Relaxed structures: amorphous Ge25Sb7Se68

A learned potential made each cell by melting and quenching, and DFT then relaxed it at 0 K.

A cell of the glass, with its volume free (Ge25Sb6Se67), relaxed in r2SCAN+rVV10:
98
Lattice="14.5789 0 0 0 14.5789 0 0 0 14.5789" pbc="T T T"
Se 5.82 1.661 0.02
Se 3.07 4.467 0.025
Sb 12.455 11.203 0.164
Se 2.899 8.73 0.513
Se 10.252 9.82 0.566
Ge 3.673 2.266 0.699
Se 7.558 4.826 0.728
Se 12.945 0.355 0.847
Se 9.276 1.535 0.845
Se 14.348 6.316 0.758
Ge 0.559 8.548 0.792
Ge 9.654 3.899 1.077
Se 6.929 10.76 1.444
Ge 1.482 5.044 1.756
Se 11.216 8.294 2.069
Se 3.405 12.264 2.168
Se 0.168 3.151 2.258
Ge 2.68 10.05 2.513
Sb 8.795 12.218 2.499
Se 0.289 9.89 2.739
Se 3.988 2.164 3.018
Se 10.921 4.524 3.014
Ge 5.571 11.856 3.056
Se 7.63 7.615 3.157
Se 2.603 6.059 3.605
Se 6.864 13.734 3.591
Ge 1.727 2.124 3.679
Se 0.876 14.529 3.683
Ge 9.671 8.661 3.858
Se 3.92 8.975 4.252
Se 9.901 1.08 4.671
Se 9.352 10.842 4.65
Ge 9.793 3.46 4.798
Se 7.478 3.973 4.887
Se 13.623 5.55 5.146
Ge 7.336 6.397 5.129
Se 5.187 10.753 5.114
Se 12.198 13.144 5.249
Ge 1.367 5.221 5.483
Se 10.642 7.409 5.624
Se 2.15 13.949 5.624
Se 1.401 11.772 5.732
Se 1.931 2.962 5.9
Se 13.582 1.793 6.175
Se 5.231 6.504 6.183
Ge 11.549 0.594 6.334
Se 13.24 9.631 6.272
Ge 13.749 11.93 6.573
Ge 12.896 3.971 6.787
Se 8.649 7.381 6.839
Se 10.539 4.114 6.948
Se 7.682 0.104 7.104
Se 2.112 6.395 7.434
Se 5.157 2.768 7.537
Sb 6.404 4.974 8.002
Se 6.795 10.95 8.391
Ge 12.701 9.854 8.574
Se 11.155 0.412 8.684
Ge 6.611 13.303 8.71
Se 4.251 13.75 8.796
Se 2.471 10.306 8.865
Se 13.433 12.12 8.925
Se 13.321 4.763 8.987
Se 10.398 9.579 9
Ge 8.841 0.747 9.085
Ge 1.108 5.057 9.139
Se 1.81 2.796 9.392
Ge 4.149 3.211 9.619
Se 8.52 3.101 9.748
Se 13.854 8.266 9.875
Se 4.786 5.463 10.036
Ge 3.838 11.779 10.089
Se 10.57 5.999 10.584
Se 5.945 10.777 10.568
Se 7.881 13.843 10.663
Ge 13.552 1.786 10.941
Sb 0.967 9.933 10.961
Se 4.972 1.864 11.354
Se 1.231 5.873 11.426
Sb 10.653 8.547 11.37
Se 8.097 8.565 11.584
Se 2.433 7.83 11.709
Ge 2.494 0.026 11.836
Se 11.224 1.435 11.852
Se 14.465 14.107 11.957
Se 8.441 3.061 12.127
Se 3.121 12.221 12.298
Ge 9.515 5.331 12.548
Se 11.437 11.986 12.485
Se 14.438 3.116 12.91
Sb 5.936 3.723 12.955
Se 7.998 6.949 13.418
Se 13.679 9.203 13.609
Ge 14.57 1.01 13.817
Se 9.83 13.141 13.757
Ge 11.005 0.658 14.046
Se 11.21 4.712 14.067
Se 2.238 0.387 14.507

A cell of the glass, with its volume free (Ge25Sb8Se69), relaxed in r2SCAN+rVV10:
102
Lattice="14.5666 0 0 0 14.5666 0 0 0 14.5666" pbc="T T T"
Se 4.926 0.258 0.009
Se 5.394 6.076 0.008
Se 8.443 7.414 0.073
Se 2.726 3.648 0.244
Ge 11.477 5.599 0.422
Se 12.875 1.765 0.51
Se 1.683 7.625 0.547
Se 3.003 11.739 0.491
Ge 10.144 8.887 0.861
Se 14.368 12.799 1.069
Se 9.831 3.992 1.19
Se 5.382 9.326 1.237
Se 12.014 7.588 1.589
Se 10.386 13.502 1.62
Ge 3.97 13.518 1.725
Ge 12.604 14.298 1.674
Ge 7.341 8.269 2.021
Se 8.932 9.944 2.592
Ge 1.436 6.656 2.719
Ge 14.431 10.032 2.75
Se 0.307 4.627 2.783
Se 10.599 2.731 3.042
Se 5.674 12.465 2.986
Se 2.532 0.186 3.181
Ge 0.537 13.46 3.233
Sb 3.85 9.046 3.299
Se 3.73 6.465 3.433
Se 12.114 10.734 3.475
Se 7.293 6.458 3.596
Se 6.574 1.782 3.787
Se 13.341 0.331 3.867
Se 0.139 7.973 4.197
Ge 8.788 2.306 4.58
Se 11.085 6.295 4.62
Ge 6.401 14.096 4.574
Se 0.825 11.49 4.719
Se 8.615 13.217 4.657
Ge 1.285 4.322 5.056
Se 5.622 9.614 5.108
Ge 6.98 7.721 5.575
Ge 12.997 11.093 5.578
Se 9.602 0.424 5.813
Se 8.414 3.924 6.248
Se 1.512 6.589 6.311
Se 8.785 9.151 6.313
Ge 10.634 4.774 6.391
Ge 10.78 7.852 6.378
Sb 4.649 4.415 6.537
Se 13.922 4.819 6.576
Se 5.204 13.631 6.596
Se 2.26 1.708 6.656
Se 12.178 3.033 6.653
Se 12.54 13.038 6.878
Se 12.656 9.237 7.055
Se 6.243 6.351 7.436
Ge 4.17 0.893 7.761
Se 2.855 10.674 7.801
Sb 0.359 13.104 7.954
Se 2.746 5.393 8.134
Se 4.089 8.68 8.126
Se 10.619 6.327 8.202
Se 5.622 2.703 8.275
Sb 1.026 3.275 8.549
Sb 8.614 13.343 8.8
Se 0.612 8.042 9.323
Se 10.484 0.526 9.371
Se 14.254 0.586 9.378
Se 3.481 13.949 9.531
Ge 1.502 10.176 9.687
Se 6.026 11.366 9.964
Se 14.338 11.699 10.042
Se 8.65 3.702 10.262
Se 7.993 8.107 10.299
Ge 4.772 9.368 10.292
Se 9.853 11.524 10.253
Se 7.028 0.099 10.414
Se 13.664 5.47 10.392
Ge 1.771 0.616 10.65
Ge 8.931 1.423 10.905
Se 2.331 2.854 10.872
Ge 7.953 10.38 10.975
Se 12.414 2.377 11.346
Se 5.965 7.658 11.426
Se 2.889 10.079 11.637
Se 2.75 6.216 11.826
Sb 0.378 7.281 11.773
Se 5.387 3.386 11.869
Se 7.503 4.507 12.124
Ge 12.526 4.557 12.226
Se 12.183 13.427 12.675
Se 1.441 14.109 12.711
Se 10.563 5.801 12.781
Sb 3.806 13.052 12.907
Ge 11.636 1.106 13.181
Se 9.271 1.322 13.296
Se 7.551 10.545 13.338
Se 8.158 12.8 13.44
Se 11.338 10.29 13.942
Ge 10.449 12.495 14.035
Ge 3.073 5.914 14.164
Se 13.65 4.816 14.296
Sb 5.296 3.447 14.485

A cell of the glass, with its volume free (Ge25Sb6Se67), relaxed in r2SCAN+rVV10:
98
Lattice="14.3749 0 0 0 14.3749 0 0 0 14.3749" pbc="T T T"
Sb 8.673 10.438 0.023
Ge 12.115 11.016 0.125
Ge 6.824 4.455 0.598
Sb 1.014 6.833 0.616
Se 11.375 13.183 0.747
Se 8.101 6.458 0.847
Se 4.558 9.326 1.002
Se 4.161 1.543 1.168
Ge 0.479 2.991 1.232
Se 4.716 5.316 1.238
Se 3.131 12.552 1.241
Se 12.791 4.139 1.265
Se 0.261 0.639 1.519
Se 11.798 9.436 1.87
Se 7.349 2.727 2.044
Ge 9.795 2.968 2.051
Se 6.281 10.549 2.112
Ge 2.498 0.238 2.21
Se 0.944 8.869 2.313
Ge 3.953 3.449 2.52
Se 1.711 4.011 2.995
Ge 3.186 8.917 2.973
Ge 4.683 12.103 2.988
Se 9.846 0.753 3.276
Ge 12.324 4.402 3.684
Ge 11.342 10.914 3.675
Se 6.201 13.76 3.742
Se 12.706 12.84 3.84
Se 10.045 4.764 3.909
Se 13.646 6.359 3.929
Se 9.11 11.621 3.933
Sb 6.294 7.541 4.027
Se 0.381 11.662 3.975
Se 3.758 7.05 4.332
Se 3.431 10.748 4.533
Se 2.513 0.22 4.604
Se 4.96 3.212 4.671
Ge 4.779 0.851 4.977
Se 12.95 2.504 4.954
Ge 10.731 1.615 5.238
Se 8.77 9.526 5.187
Se 11.885 9.377 5.445
Se 6.455 9.708 5.511
Ge 14.019 10.318 5.82
Se 6.917 5.782 5.881
Ge 14.155 6.608 6.222
Se 9.119 2.859 6.52
Se 1.098 8.583 6.514
Se 8.674 6.987 6.841
Se 10.999 14.14 6.752
Se 1.118 4.876 7.148
Se 5.292 0.682 7.339
Se 13.753 11.976 7.464
Se 7.212 13.726 7.551
Se 12.296 6.496 7.705
Ge 9.145 0.84 7.763
Se 5.196 8.727 7.923
Se 9.792 11.381 8.269
Se 12.686 2.582 8.373
Se 4.962 4.021 8.451
Ge 13.643 4.756 8.637
Ge 7.403 8.062 8.589
Se 2.291 13.031 8.943
Sb 12.217 10.774 9.158
Se 3.846 7.866 9.72
Se 8.851 9.715 9.682
Se 1.67 2.261 9.784
Ge 5.02 5.861 9.975
Se 9.555 0.949 10.147
Ge 3.866 2.964 10.288
Ge 11.449 2.436 10.371
Se 7.286 6.489 10.36
Se 12.764 13.005 10.47
Se 0.873 10.024 10.614
Ge 0.692 12.442 10.638
Se 10.431 4.492 10.894
Se 14.111 5.39 10.861
Ge 3.505 13.647 10.915
Se 5.085 1.032 11.069
Sb 7.006 11.734 11.403
Ge 0.392 3.227 11.58
Se 3.962 4.786 11.818
Se 4.512 11.71 11.883
Se 12.95 1.818 12.164
Se 1.65 13.712 12.405
Se 7.034 3.795 12.671
Se 7.014 9.467 12.683
Se 10.73 10.304 12.694
Sb 10.266 13.663 12.791
Ge 9.374 3.75 12.874
Ge 0.564 9.393 12.887
Se 2.548 8.14 13.299
Se 1.646 3.619 13.585
Se 13.369 7.727 13.557
Se 7.857 12.931 13.763
Se 10.178 1.735 13.963
Se 0.018 11.402 14.046
Se 10.048 5.729 14.088

A cell of the glass, with its volume free (Ge25Sb8Se69), relaxed in r2SCAN+rVV10:
102
Lattice="14.5181 0 0 0 14.5181 0 0 0 14.5181" pbc="T T T"
Se 12.121 6.003 0.128
Se 6.851 8.079 0.307
Ge 0.438 0.941 0.72
Ge 5.788 3.397 0.73
Ge 12.689 3.748 0.685
Sb 5.871 12.058 0.752
Se 8.529 0.32 0.908
Se 0.375 11.489 0.86
Se 0.5 3.318 1.012
Ge 2.458 12.547 1.074
Se 10.334 9.141 1.175
Se 4.355 5.172 1.387
Se 5.333 9.581 1.461
Se 12.981 14.431 1.471
Ge 0.978 6.835 1.649
Se 2.351 0.228 1.937
Ge 12.002 7.394 2.083
Ge 8.317 7.951 2.096
Se 10.456 11.168 2.395
Se 11.367 3.199 2.57
Se 9.039 5.757 2.591
Se 13.92 8.559 2.609
Se 3.388 11.103 2.831
Se 6.379 2.595 2.883
Ge 12.471 1.258 3.33
Se 2.79 7.348 3.313
Ge 4.767 4.222 3.557
Se 14.26 5.274 3.704
Se 7.093 12.722 3.761
Se 10.813 6.504 3.94
Se 3.038 2.637 4.035
Ge 8.772 11.009 4.137
Se 10.542 0.127 4.192
Se 7.869 8.841 4.25
Se 13.437 12.025 4.291
Ge 5 11.821 4.528
Ge 0.963 3.506 4.737
Se 14.197 1.492 5
Se 5.514 5.815 5.09
Se 1.705 8.307 5.179
Se 3.568 13.555 5.287
Ge 11.595 12.946 5.463
Ge 0.243 6.483 5.729
Se 5.356 9.911 5.892
Se 6.948 2.182 6.049
Se 9.871 11.461 6.182
Sb 0.187 12.524 6.518
Se 1.348 4.635 6.829
Se 12.794 7.032 6.909
Se 14.037 10.103 7.071
Sb 6.094 4.418 7.293
Se 8.758 4.72 7.433
Se 12.562 13.713 7.446
Se 12.001 3.126 7.529
Se 3.777 10.56 7.538
Ge 4.067 14.078 7.546
Se 3.471 1.868 7.613
Ge 7.185 1.151 8.138
Se 5.584 7.209 8.222
Se 6.257 13.478 8.167
Se 9.455 0.479 8.323
Se 9.314 8.509 8.29
Sb 2.888 8.224 8.409
Sb 13.247 5.083 8.661
Se 0.849 9.956 9.03
Ge 9.297 6.287 9.128
Se 2.561 13.24 9.231
Sb 10.571 2.453 9.59
Ge 3.981 1.998 9.925
Se 6.356 2.553 9.987
Se 0.535 2.618 10.105
Se 9.247 11.903 10.098
Se 11.326 5.797 10.311
Ge 8.776 9.58 10.348
Se 12.236 0.556 10.467
Ge 6.089 7.241 10.504
Sb 13.293 8.785 10.593
Se 13.128 11.484 10.627
Se 2.521 3.71 10.824
Se 0.846 6.58 10.817
Se 3.382 9.389 10.75
Se 3.751 14.346 10.918
Se 6.502 9.528 10.995
Se 8.015 5.998 11.098
Ge 11.026 11.374 11.602
Se 8.131 0.223 11.837
Ge 13.72 1.7 11.901
Se 4.621 6.067 11.998
Ge 2.673 7.473 11.958
Se 10.426 9.069 12.015
Se 0.765 0.299 12.993
Sb 1.027 10.382 13.131
Se 11.98 2.736 13.176
Se 13.445 8.878 13.213
Se 11.208 12.768 13.501
Se 3.728 12.229 13.633
Ge 8.928 13.35 13.629
Ge 7.4 1.507 13.669
Se 7.766 11.29 13.73
Se 5.024 1.546 13.93
Se 7.778 3.844 13.992
Se 2.483 8.406 14.158

A cell of the glass, with its volume free (Ge25Sb6Se67), relaxed in r2SCAN+rVV10:
98
Lattice="14.5739 0 0 0 14.5739 0 0 0 14.5739" pbc="T T T"
Se 0.361 0.5 0.271
Ge 0.432 7.099 0.294
Se 6.091 7.768 0.252
Ge 4.086 6.514 0.502
Se 9.547 8.125 0.521
Se 13.308 8.741 0.523
Se 2.442 8.169 0.963
Ge 8.151 2.484 1.051
Sb 9.254 10.659 1.107
Se 1.678 4.088 1.161
Ge 5.011 0.772 1.737
Sb 7.14 5.898 1.681
Se 14.38 5.355 1.765
Se 1.712 11.869 1.838
Se 10.282 3.115 1.876
Se 5.36 12.99 1.907
Se 4.715 5.11 2.308
Se 6.686 2.015 2.903
Se 3.042 0.925 3.07
Ge 3.295 13.127 3.086
Sb 14.188 11.21 3.211
Se 13.806 2.566 3.593
Sb 9.961 2.404 4.337
Se 11.777 6.108 4.479
Se 0.385 9.057 4.538
Se 6.33 7.359 4.622
Se 10.963 11.284 4.73
Se 8.525 8.161 4.765
Ge 12.184 3.762 4.917
Se 2.307 4.26 4.935
Se 8.247 4.203 5.009
Se 6.957 11.074 5.02
Se 14.382 12.991 5.069
Se 3.517 12.172 5.195
Ge 9.605 6.102 5.433
Ge 0.54 2.808 5.571
Sb 5.822 13.398 5.58
Ge 8.975 11.777 5.941
Se 8.784 14.156 5.909
Se 3.054 7.39 6.287
Ge 12.512 12.25 6.31
Se 1.445 0.953 6.84
Ge 5.36 7.022 6.817
Se 3.747 1.42 6.935
Ge 0.159 9.305 6.871
Se 13.346 3.541 6.986
Ge 3.472 3.802 6.953
Se 5.597 4.737 7.476
Se 2.531 10.21 7.504
Se 12.07 14.206 7.604
Se 9.278 5.974 7.779
Se 14.243 7.204 7.829
Se 13.064 10.569 7.914
Ge 9.769 13.796 8.055
Ge 1.902 6.52 8.222
Se 5.719 12.826 8.15
Se 10.106 8.14 8.314
Se 9.377 11.45 8.287
Se 6.078 8.617 8.438
Se 1.976 12.326 8.417
Se 1.912 4.211 8.69
Ge 3.935 9.133 9.342
Ge 6.574 14.545 9.517
Se 8.896 0.714 9.631
Se 5.262 1.949 9.677
Se 12.038 4.85 9.797
Se 2.726 7.378 10.262
Ge 9.69 8.012 10.687
Ge 2.173 11.81 10.738
Se 13.965 3.588 10.796
Se 4.282 10.687 11.043
Se 8.692 5.932 11.266
Se 0.151 10.679 11.279
Se 6.676 2.786 11.386
Se 13.062 14.357 11.372
Se 11.829 8.472 11.595
Se 8.074 9.445 11.611
Ge 10.754 4.821 11.731
Se 6.117 13.552 11.665
Se 2.376 13.88 11.813
Se 1.652 2.542 11.956
Ge 12.783 2.023 12.16
Se 10.435 2.508 12.221
Sb 9.054 11.793 12.255
Se 0.347 6.183 12.704
Ge 6.338 0.996 12.947
Ge 0.216 13.762 12.872
Se 4.008 5.293 13.066
Ge 1.815 4.401 13.312
Se 0.011 11.471 13.478
Ge 11.518 7.749 13.848
Se 11.548 5.388 13.908
Se 11.002 11.506 14.013
Se 7.311 11.507 14.14
Se 4.351 1.487 14.168
Se 7.464 4.232 14.241
Se 8.181 0.486 14.343
Se 13.067 1.89 14.514

A cell of the glass, with its volume free (Ge25Sb8Se69), relaxed in r2SCAN+rVV10:
102
Lattice="14.7752 0 0 0 14.7752 0 0 0 14.7752" pbc="T T T"
Se 10.595 3.068 0.396
Se 10.42 12.518 0.786
Se 7.98 9.291 0.923
Ge 9.179 4.845 1.016
Ge 2.534 5.248 0.967
Se 10.731 6.604 1.028
Se 5.167 2.129 1.091
Se 1.105 7.096 1.106
Se 6.585 12.899 1.345
Se 3.798 9.933 1.427
Se 14.061 12.942 1.409
Ge 6.137 4.25 1.479
Se 12.218 14.433 1.874
Se 1.446 3.431 2.006
Se 2.74 14.536 2.093
Se 4.532 5.865 2.182
Ge 9.694 8.364 2.243
Ge 8.672 13.206 2.351
Ge 3.316 2.037 2.585
Se 11.517 9.858 2.56
Sb 6.577 10.651 2.768
Se 9.13 0.696 2.891
Ge 0.514 14.326 2.899
Se 13.802 1.34 2.956
Se 7.916 4.518 3.029
Sb 2.704 8.195 3.021
Se 0.782 10.011 3.721
Se 8.631 11.748 4.183
Se 9.09 7.779 4.45
Se 4.304 12.195 4.511
Se 4 2.449 4.796
Se 5.165 8.42 4.793
Se 12.847 7.286 4.987
Se 11.847 13.571 5.046
Ge 9.943 0.233 5.067
Sb 11.147 9.273 5.081
Ge 2.05 11.698 5.063
Se 0.576 13.511 5.178
Se 10.833 2.366 5.627
Sb 1.512 2.493 5.594
Se 3.224 6.245 5.665
Sb 0.145 8.421 5.966
Ge 4.64 10.315 6.021
Se 1.365 4.981 6.48
Se 8.266 14.402 6.629
Se 13.816 10.553 7.042
Se 2.467 10.489 7.053
Se 8.008 3.649 7.251
Se 6.732 6.829 7.313
Se 12.309 13.9 7.333
Ge 11.95 1.477 7.525
Se 13.73 3.103 7.595
Se 6.324 10.683 7.641
Ge 4.479 6.245 7.693
Se 2.28 1.253 7.78
Ge 8.5 1.481 8.1
Se 4.161 4.016 8.46
Se 13.174 7.246 8.707
Ge 6.431 3.593 9.032
Se 9.774 7.02 9.044
Ge 0.459 1.947 9.066
Se 3.497 7.939 9.056
Ge 13.295 9.575 9.162
Se 10.485 1.435 9.405
Ge 5.19 9.585 9.429
Ge 7.486 6.875 9.565
Se 11.311 10.761 9.565
Se 6.738 1.331 9.703
Se 14.016 0.35 10.192
Se 3.916 11.409 10.27
Se 11.829 4.283 10.623
Se 0.966 3.771 10.702
Se 3.009 0.077 10.813
Se 0.325 9.6 10.751
Se 6.914 5.004 10.889
Ge 12.518 6.513 10.914
Se 6.887 8.793 10.883
Se 10.419 7.625 11.272
Se 4.232 1.735 11.921
Ge 11.337 11.21 11.904
Se 9.175 12.17 12.006
Ge 0.898 14.427 12.112
Sb 13.517 3.032 12.153
Se 13.131 12.713 12.339
Se 14.35 6.792 12.386
Ge 3.526 10.528 12.414
Ge 2.361 2.951 12.623
Se 3.042 8.24 12.649
Ge 14.644 10.909 12.702
Se 11.286 0.568 12.883
Sb 9.349 2.344 13.013
Se 11.588 9.324 13.418
Se 3.327 4.938 13.489
Se 5.609 10.778 13.487
Se 1.877 11.843 13.576
Ge 9.66 13.806 13.667
Se 0.979 1.48 13.799
Se 13.883 5.004 13.836
Se 7.78 0.423 13.938
Se 7.307 4.867 14.273
Sb 4.989 8.414 14.416
Se 13.626 9.78 14.521
